Relaxed structures: amorphous Hf86Zr14 oxynitride with 12% N

A learned potential made each cell by melting and quenching, and DFT then relaxed it at 0 K.

A cell of the glass, with its volume free (Hf30N8O58Zr5), relaxed in r2SCAN+rVV10:
101
Lattice="10.6693 0 0 0 10.6693 0 0 0 10.6693" pbc="T T T"
O 4.753 6.68 0.077
O 3.008 1.039 0.154
O 5.487 3.079 0.437
O 3.015 4.18 0.42
Hf 9.216 5.454 0.424
O 10.186 9.688 0.428
O 8.377 3.362 0.501
O 2.316 9.073 0.625
O 7.188 8.51 1.018
O 8.435 0.792 1.077
N 0.297 4.29 1.058
Hf 4.157 10.29 1.176
Hf 5.168 5.124 1.428
Zr 10.015 2.567 1.505
O 0.642 0.952 1.736
O 2.521 6.564 1.748
O 5.778 0.428 1.828
Hf 6.846 2.107 1.863
O 8.903 6.277 2.157
O 6.773 4.197 2.299
Hf 2.118 4.396 2.368
Hf 9.675 10.327 2.393
Hf 1.977 8.312 2.53
O 6.017 6.615 2.58
O 4.484 8.827 2.555
O 3.056 2.547 2.751
O 0.061 8.558 2.948
Hf 6.528 8.555 2.898
O 8.622 2.035 3.035
O 2.573 10.314 2.973
O 0.581 3.1 3.249
N 4.097 4.804 3.207
O 8.299 9.502 3.442
Hf 7.577 5.591 3.503
Hf 1.697 1.445 3.739
O 6.092 2.188 3.746
O 10.527 0.437 4.148
O 9.034 4.311 4.111
O 1.605 5.452 4.062
O 2.765 8.059 4.369
Hf 4.347 3.043 4.46
O 7.576 7.393 4.473
Hf 3.911 9.746 4.598
Hf 3.632 6.23 4.707
Zr 9.609 8.044 4.694
O 3.522 1.033 4.791
Hf 7.902 2.755 4.791
O 5.83 9.355 4.758
Hf 0.191 4.285 4.975
O 6.59 4.39 4.988
N 2.176 2.948 5.503
O 9.895 6.246 5.496
O 7.765 0.993 5.72
O 5.267 6.859 5.699
O 9.839 2.502 5.832
O 0.364 9.146 5.772
O 4.142 4.628 5.943
Hf 9.772 0.221 6.058
O 8.594 9.112 6.156
O 5.087 2.279 6.336
Hf 6.711 8.262 6.336
O 2.414 6.581 6.439
N 3.23 9.848 6.6
Hf 2.894 1.339 6.814
Hf 6.054 4.926 6.825
O 0.881 0.943 7.011
O 7.527 6.35 7.025
N 0.38 4.524 7.053
Zr 2.437 4.58 7.135
Hf 1.722 8.381 7.08
Hf 6.598 1.433 7.31
O 6.192 10.131 7.277
N 7.504 3.563 7.54
Hf 9.437 5.818 7.574
O 10.625 7.402 7.791
O 9.064 1.016 7.892
Hf 10.556 2.584 7.857
O 5.762 7.884 8.204
Hf 4.532 9.587 8.331
O 4.221 1.045 8.47
N 2.071 2.939 8.584
O 5.087 3.987 8.656
O 2.986 8.291 8.738
O 2.626 5.654 8.946
O 0.789 9.642 8.864
O 9.84 4.326 9.178
O 8.244 9.15 9.272
O 6.936 1.518 9.416
O 8.695 6.718 9.49
Hf 6.971 3.619 9.568
Hf 10.163 8.178 9.617
Zr 8.603 0.333 9.766
Hf 3.816 2.696 9.778
Hf 1.156 4.616 9.913
O 10.482 1.616 9.975
Zr 6.653 7.581 10.056
Hf 2.813 7.111 10.344
O 5.014 9.443 10.28
N 0.555 6.604 10.42
Hf 1.177 0.144 10.479
O 6.97 5.461 10.545

A cell of the glass, with its volume free (Hf30N8O58Zr5), relaxed in r2SCAN+rVV10:
101
Lattice="10.764 0 0 0 10.764 0 0 0 10.764" pbc="T T T"
Hf 10.019 3.182 0.125
O 0.57 1.586 0.224
O 3.281 2.354 0.195
N 2.793 10.07 0.162
O 0.905 4.453 0.373
O 3.401 4.972 0.35
N 10.178 9.797 0.367
O 7.339 7.656 0.491
Hf 6.98 1.433 0.594
O 9.871 6.839 0.558
N 4.611 7.998 0.622
O 1.619 7.384 0.679
O 8.854 1.904 1.131
Hf 8.17 5.948 1.244
O 7.089 10.116 1.218
Hf 3.908 0.778 1.325
O 6.127 5.324 1.477
Zr 2.559 3.669 1.844
Hf 2.864 8.679 1.755
Hf 10.554 0.456 1.955
Hf 0.438 6.366 2.102
Zr 6.198 8.496 2.14
O 5.687 1.446 2.163
O 4.332 9.877 2.52
O 9.483 5.183 2.624
O 0.464 2.339 2.717
O 1.295 9.919 2.796
O 3.242 1.969 2.853
O 1.29 4.843 3.041
O 3.789 4.852 2.969
O 7.45 6.893 3.015
O 9.098 0.3 3.215
O 2.074 7.334 3.236
O 10.355 7.509 3.515
Hf 5.753 5.331 3.553
O 4.994 7.34 3.553
O 6.731 9.274 3.964
Hf 4.85 1.476 4.169
O 5.666 3.3 4.162
Zr 0.134 3.366 4.415
Hf 8.885 6.388 4.434
Hf 2.809 5.809 4.583
Hf 1.05 8.731 4.575
O 7.422 4.994 4.747
Hf 8.179 10.42 4.826
O 1.995 4.01 5.108
O 10.05 9.517 5.095
O 6.704 1.157 5.152
O 4.438 10.406 5.187
O 4.639 5.453 5.297
Zr 5.227 8.554 5.277
O 9.092 2.801 5.383
O 10.264 5.17 5.382
O 3.112 7.916 5.489
Hf 7.073 3.168 5.663
O 3.612 2.006 5.781
O 0.649 2.182 6.095
O 8.586 7.294 6.176
O 1.606 10.036 6.197
N 0.541 7.619 6.435
O 6.825 9.347 6.501
N 8.843 0.125 6.763
Hf 3.318 0.228 6.808
O 2.669 5.748 6.8
O 5.672 7.207 6.832
Hf 2.237 3.169 6.915
Hf 10.427 9.556 7.15
Hf 9.71 1.916 7.254
N 6.034 3.985 7.255
Hf 10.425 5.924 7.255
Hf 4.743 5.488 7.367
Hf 2.348 7.744 7.448
O 7.669 2.234 7.539
Hf 7.031 0.185 7.781
O 5.132 0.862 7.84
Hf 7.417 7.453 7.828
O 3.782 9.245 7.915
O 0.83 4.246 8.021
O 8.623 5.69 8.14
O 10.722 0.505 8.305
N 2.557 1.462 8.31
O 3.523 3.981 8.498
O 9.227 8.464 8.745
O 1.236 9.157 8.727
Hf 7.457 3.944 8.84
O 0.853 6.62 8.867
O 9.459 2.982 9.02
O 3.562 6.649 9.032
O 6.222 5.953 9.063
O 6.529 9.049 9.054
Hf 4.509 2.278 9.224
Hf 2.075 5.146 9.515
Hf 1.427 0.404 9.644
O 7.828 0.435 9.66
Hf 4.548 9.37 9.785
N 6.219 2.926 10.126
Hf 0.215 8.161 10.209
O 5.145 0.456 10.439
Hf 8.229 9.407 10.483
O 8.434 4.476 10.743
Zr 5.011 6.098 10.713

A cell of the glass, with its volume free (Hf30N8O58Zr5), relaxed in r2SCAN+rVV10:
101
Lattice="10.7633 0 0 0 10.7633 0 0 0 10.7633" pbc="T T T"
Hf 0.49 4.104 0.08
Hf 9.618 6.588 0.126
Hf 5.44 8.666 0.126
O 1.707 10.049 0.069
Hf 3.011 6.338 0.198
Hf 7.328 3.931 0.287
O 3.998 2.188 0.65
O 6.791 1.9 0.797
O 0.847 6.067 0.832
O 1.283 2.331 0.882
O 4.605 10.351 0.858
O 9.369 4.038 1.019
O 6.769 7.94 1.348
N 3.767 7.89 1.364
Zr 10.456 9.776 1.443
O 9.046 0.76 1.547
Hf 2.761 9.617 1.812
O 3.822 5.261 1.912
Hf 5.287 1.192 1.972
Hf 2.91 3.361 1.963
O 1.009 8.259 2.065
O 6.948 4.498 2.199
O 9.258 6.445 2.272
O 1.143 4.351 2.549
O 1.094 10.699 2.649
N 9.038 9.346 2.886
O 4.672 2.86 3.039
Hf 8.844 4.042 3.033
Hf 0.653 6.399 2.964
Hf 7.865 7.8 2.997
O 3.761 0.277 3.134
Hf 4.104 6.837 3.162
O 6.394 0.098 3.416
Hf 8.469 0.668 3.466
O 2.111 2.229 3.478
O 7.432 2.454 3.632
O 9.904 2.386 3.67
O 5.73 8.123 3.916
O 3.122 8.93 3.907
N 2.424 6.344 4.089
Hf 6.059 3.82 4.166
O 10.218 4.944 4.305
Hf 1.945 0.421 4.43
Hf 0.802 3.394 4.445
O 7.763 4.888 4.649
O 0.165 7.449 4.628
Hf 4.915 9.944 4.589
O 5.123 5.677 4.65
O 7.999 7.734 5.089
O 9.077 10.66 5.246
Hf 2.025 7.933 5.395
O 0.891 9.748 5.373
O 2.512 3.541 5.62
O 0.736 1.687 5.744
O 3.613 0.334 5.8
Hf 9.766 8.579 5.805
Zr 6.118 7.446 5.929
O 5.519 3.459 6.099
O 4.145 8.325 6.124
Hf 3.857 4.834 6.208
Hf 9.046 4.767 6.214
O 6.229 9.747 6.245
O 8.703 2.723 6.623
O 0.313 4.284 6.734
O 2.519 6.377 6.809
O 9.628 6.545 6.844
Zr 9.633 0.847 6.905
O 0.678 8.062 7.195
O 5.053 6.197 7.27
Zr 1.644 2.667 7.422
O 7.491 4.844 7.508
N 9.334 9.542 7.661
Zr 4.005 0.091 7.809
Hf 0.6 6.064 7.825
O 7.084 7.638 7.795
Hf 6.991 2.84 7.914
O 0.555 0.551 8.049
O 3.202 4.02 8.005
O 7.871 0.86 8.125
Hf 7.24 9.64 8.076
Hf 3.641 7.677 8.177
O 2.555 9.447 8.213
O 5.367 1.637 8.369
N 2.834 1.472 8.764
Hf 0.378 9.344 8.756
O 5.093 9.336 8.753
Hf 6.393 5.952 8.876
O 0.572 2.913 9.161
O 2.033 7.015 9.271
Hf 4.115 2.98 9.532
N 5.904 4.027 9.51
N 10.395 5.44 9.451
O 8.268 2.764 9.618
N 4.722 6.913 9.827
Hf 1.258 1.14 10.098
O 7.206 9.912 10.13
O 10.163 0.19 10.223
Hf 8.233 0.881 10.436
O 7.735 5.901 10.393
O 10.156 8.413 10.394
O 2.659 4.288 10.641

A cell of the glass, with its volume free (Hf30N8O58Zr5), relaxed in r2SCAN+rVV10:
101
Lattice="10.775 0 0 0 10.775 0 0 0 10.775" pbc="T T T"
O 7.46 4.114 0.223
Hf 9.87 7.019 0.371
O 5.906 9.511 0.372
Hf 9.699 1.43 0.514
Hf 2.205 6.715 0.647
O 4.12 7.447 0.718
O 3.398 1.893 0.941
O 9.993 3.381 0.854
O 4.805 4.024 1.044
N 8.646 8.492 1.112
Hf 6.219 2.6 1.224
O 1.955 4.631 1.153
O 0.564 8.084 1.258
Hf 1.894 0.619 1.527
O 10.67 0.044 1.602
O 6.458 6.565 1.563
O 8.178 1.878 1.827
Zr 6.909 8.634 1.942
O 9.931 5.714 2.039
Hf 8.744 4.094 2.291
Hf 3.143 3.531 2.362
Hf 10.006 9.134 2.556
O 5.915 1.185 2.711
O 1.34 2.156 2.736
O 2.266 7.117 2.678
O 6.786 3.912 2.767
O 3.101 10.354 2.806
O 8.292 10.065 3.141
O 4.184 5.077 3.314
Hf 6.091 5.722 3.422
O 1.786 4.437 3.771
O 6.775 7.699 3.793
Hf 7.744 1.089 3.947
O 3.681 2.347 3.946
O 9.366 2.88 3.857
Hf 0.546 6.128 3.886
O 9.811 7.568 3.892
Hf 4.495 0.557 4.017
Hf 2.552 8.577 4.016
O 0.767 9.537 4.068
O 8.039 5.435 4.171
Hf 0.587 2.892 4.568
O 6.333 10.744 4.88
O 4.146 9.365 4.964
N 2.051 6.912 5.228
Hf 8.215 7.323 5.211
O 7.054 2.632 5.276
N 10.451 4.92 5.262
Zr 3.414 5.053 5.265
O 5.482 5.83 5.387
O 9.091 0.551 5.568
O 1.257 1.173 5.596
Hf 8.484 4.154 5.706
Hf 0.111 10.162 5.944
O 1.833 3.639 6.143
O 4.408 0.905 6.169
O 4.313 3.51 6.338
O 9.492 8.564 6.283
O 6.698 8.205 6.384
O 9.979 2.858 6.555
Zr 5.46 9.773 6.592
Hf 2.78 1.914 6.885
Hf 5.862 2.366 7.007
N 8.166 5.894 6.964
N 1.556 9.318 7.071
N 3.61 5.864 7.229
Hf 0.332 4.523 7.313
Hf 2.209 7.399 7.295
Zr 5.652 6.597 7.356
O 6.896 0.587 7.539
Hf 8.91 1.313 7.45
O 4.279 8.308 7.537
O 7.709 3.09 7.678
O 0.387 6.497 7.655
O 10.461 0.161 7.899
Hf 9.285 7.704 8.129
O 2.355 0.783 8.469
N 4.331 2.364 8.457
Hf 3.829 4.358 8.529
O 1.799 3.719 8.646
O 7.894 9.041 8.68
N 5.864 4.893 8.773
O 5.006 10.304 8.839
O 9.976 3.992 8.979
Hf 7.942 4.629 9.041
Hf 1.194 9.892 8.977
O 5.74 7.333 9.411
O 2.35 7.998 9.436
O 10.453 8.546 9.509
O 8.627 6.428 9.646
Zr 6.992 10.454 9.629
O 8.64 0.992 9.663
Hf 4.283 8.603 9.818
Hf 3.956 1.042 9.881
O 3.476 5.516 10.113
O 0.616 5.924 10.325
Hf 0.777 3.885 10.428
O 5.936 1.397 10.452
O 0.835 1.711 10.643
O 2.686 10.246 10.637
Hf 5.401 5.77 10.762

A cell of the glass, with its volume free (Hf30N8O58Zr5), relaxed in r2SCAN+rVV10:
101
Lattice="10.8054 0 0 0 10.8054 0 0 0 10.8054" pbc="T T T"
O 10.044 0.377 0.01
Hf 10.467 5.464 0.274
O 3.099 3.455 0.42
Hf 7.39 3.535 0.362
O 1.752 0.886 0.523
O 5.491 2.664 0.693
O 5.86 5.104 0.847
Hf 2.456 7.119 0.85
O 9.467 9.067 0.979
O 4.444 0.116 1.075
N 7.201 10.43 1.168
N 8.621 4.908 1.293
O 6.735 7.753 1.313
Hf 1.373 2.488 1.532
Hf 2.684 10.224 1.455
O 0.502 6.926 1.701
Hf 9.146 0.39 1.785
Hf 5.943 1.076 1.925
N 7.907 2.2 1.963
Hf 4.318 4.077 2.04
O 0.313 4.325 2.104
Hf 7.105 5.959 2.315
O 3.311 8.358 2.313
O 2.972 5.769 2.503
O 10.52 1.82 2.587
Hf 10.223 8.274 2.715
O 0.799 9.747 2.706
Hf 9.26 3.602 2.875
Zr 7.043 9.078 2.893
O 2.646 3.309 3.031
O 2.713 0.692 3.312
O 5.311 5.455 3.297
O 8.872 9.867 3.33
O 5.081 2.674 3.39
O 8.325 7.323 3.354
O 6.177 0.032 3.63
Hf 1.451 4.85 3.835
N 7.798 4.719 3.906
Hf 3.72 7.194 4.009
O 5.749 8.166 4.254
O 10.625 7.321 4.473
Hf 1.521 10.31 4.522
O 10.295 4.587 4.584
Hf 3.391 2.228 4.812
O 2.513 8.7 4.946
Hf 6.058 4.564 5.102
Hf 8.918 6.192 5.089
O 1.559 3.325 5.232
N 2.256 6.151 5.186
Hf 6.888 0.92 5.261
O 8.832 0.73 5.474
O 4.836 6.338 5.572
O 4.162 3.871 5.83
O 0.142 9.634 5.843
O 2.127 0.911 5.886
O 4.756 1.024 5.928
O 6.735 2.826 6.033
O 7.183 5.837 6.223
Hf 0.962 7.678 6.232
Zr 6.201 7.862 6.319
O 8.428 7.933 6.488
N 6.91 10.106 6.543
Hf 0.111 4.055 6.598
O 10.316 6.078 6.676
O 4.565 8.885 6.918
Zr 9.053 10.088 6.917
O 9.066 3.633 7.029
Hf 3.48 5.62 6.953
O 1.697 4.828 7.601
O 2.494 7.363 7.637
Hf 5.218 10.682 7.564
Hf 1.932 0.85 7.834
Hf 7.553 2.786 7.947
O 0.643 2.555 8.021
O 5.048 6.776 7.963
O 10.797 8.205 8.035
O 8.69 1.039 8.079
Hf 9.294 6.866 8.419
O 3.277 10.367 8.438
O 0.304 10.779 8.538
O 5.847 1.521 8.633
O 3 2.236 8.781
O 3.892 4.656 8.931
Hf 3.7 8.387 8.877
O 8.706 9.263 9.011
O 10.024 5.091 9.134
N 6.427 4.038 9.217
O 5.634 9.322 9.32
Hf 10.135 1.689 9.359
Hf 1.888 3.958 9.374
O 7.403 6.934 9.431
Hf 4.719 2.859 9.619
Hf 5.689 5.919 9.645
O 8.554 2.746 9.847
Zr 10.743 9.21 10.024
O 10.023 7.266 10.273
O 4.118 7.044 10.445
Zr 7.28 8.969 10.421
O 1.643 5.613 10.514
O 0.393 3.153 10.622
N 2.004 8.862 10.609

A cell of the glass, with its volume free (Hf30N8O58Zr5), relaxed in r2SCAN+rVV10:
101
Lattice="10.7055 0 0 0 10.7055 0 0 0 10.7055" pbc="T T T"
O 8.012 9.555 0.231
O 8.154 4.226 0.34
O 5.409 0.099 0.429
O 8.111 1.524 0.453
N 2.733 3.208 0.679
O 3.686 6.2 0.653
Hf 9.815 5.321 0.78
Hf 9.714 0.272 0.984
O 2.937 0.058 1.232
O 1.515 8.252 1.201
O 0.605 1.585 1.259
O 5.747 2.354 1.377
O 6.262 5.767 1.437
Hf 4.541 3.994 1.486
Hf 5.102 7.534 1.635
Zr 1.917 6.282 1.881
N 0.553 4.553 2.051
Hf 4.746 0.65 2.256
O 5.483 9.332 2.539
Hf 1.734 2.773 2.56
Hf 1.973 9.635 2.572
O 10.57 9.669 2.607
Zr 7.402 2.362 2.671
N 9.083 6.431 2.721
O 8.898 0.947 2.779
O 3.325 7.955 2.793
O 3.246 5.052 2.91
O 3.738 2.419 3.056
O 8.561 3.993 3.055
O 5.843 4.027 3.233
Hf 7.196 5.604 3.294
O 5.686 6.987 3.571
O 1.278 0.85 3.739
O 6.016 1.183 3.665
Hf 9.945 7.93 3.757
O 3.524 10.352 3.786
Hf 10.306 4.832 3.864
N 0.979 6.594 3.949
Hf 9.995 0.256 4.352
Zr 4.673 8.719 4.445
O 8.596 9.378 4.362
N 1.321 3.671 4.549
Hf 5.16 2.838 4.815
O 7.202 2.832 4.924
Hf 2.551 5.375 4.861
O 9.685 2.077 5.087
O 1.006 9.266 5.118
Hf 2.364 0.23 5.438
O 7.195 5.654 5.433
O 3.681 7.14 5.44
O 4.351 4.601 5.617
O 3.716 1.669 5.741
N 9.568 7.436 5.763
O 6.125 8.215 5.827
O 9.751 4.534 5.931
Hf 5.431 6.304 6.123
N 6.709 0.185 6.239
Hf 0.369 3.025 6.315
Hf 7.904 9.177 6.343
O 3.805 9.81 6.301
O 9.384 10.675 6.332
Hf 7.852 1.843 6.492
Hf 0.71 7.565 6.536
O 1.492 5.615 6.616
O 1.042 1.02 6.73
O 5.68 2.687 6.939
Hf 8.684 5.901 6.952
Hf 4.973 0.604 7.112
O 9.546 2.295 7.661
O 7.843 7.616 7.878
Hf 10.448 0.214 8.086
O 1.333 3.294 8.128
O 5.442 5.984 8.085
O 10.286 6.389 8.13
O 0.095 8.875 8.09
Hf 4.582 3.506 8.504
O 7.937 4.657 8.477
O 2.156 7.258 8.463
O 8.386 10.107 8.455
O 7.217 1.847 8.686
Hf 1.154 5.263 8.742
O 5.386 10.168 8.734
N 3.752 1.75 8.921
O 3.183 4.942 8.874
Hf 4.008 6.759 9.399
O 1.734 10.623 9.377
Hf 8.916 8.399 9.487
Zr 8.761 2.888 9.572
O 10.189 1.266 9.803
Hf 6.98 0.21 9.891
Hf 1.413 8.562 9.891
O 10.603 3.973 10.018
Hf 6.919 5.644 10.042
Hf 3.793 10.635 9.956
Zr 1.57 2.257 10.057
O 3.464 8.631 10.12
O 5.407 4.222 10.18
O 5.773 7.382 10.316
O 8.595 6.728 10.534
O 10.389 9.398 10.505
O 0.793 6.339 10.601
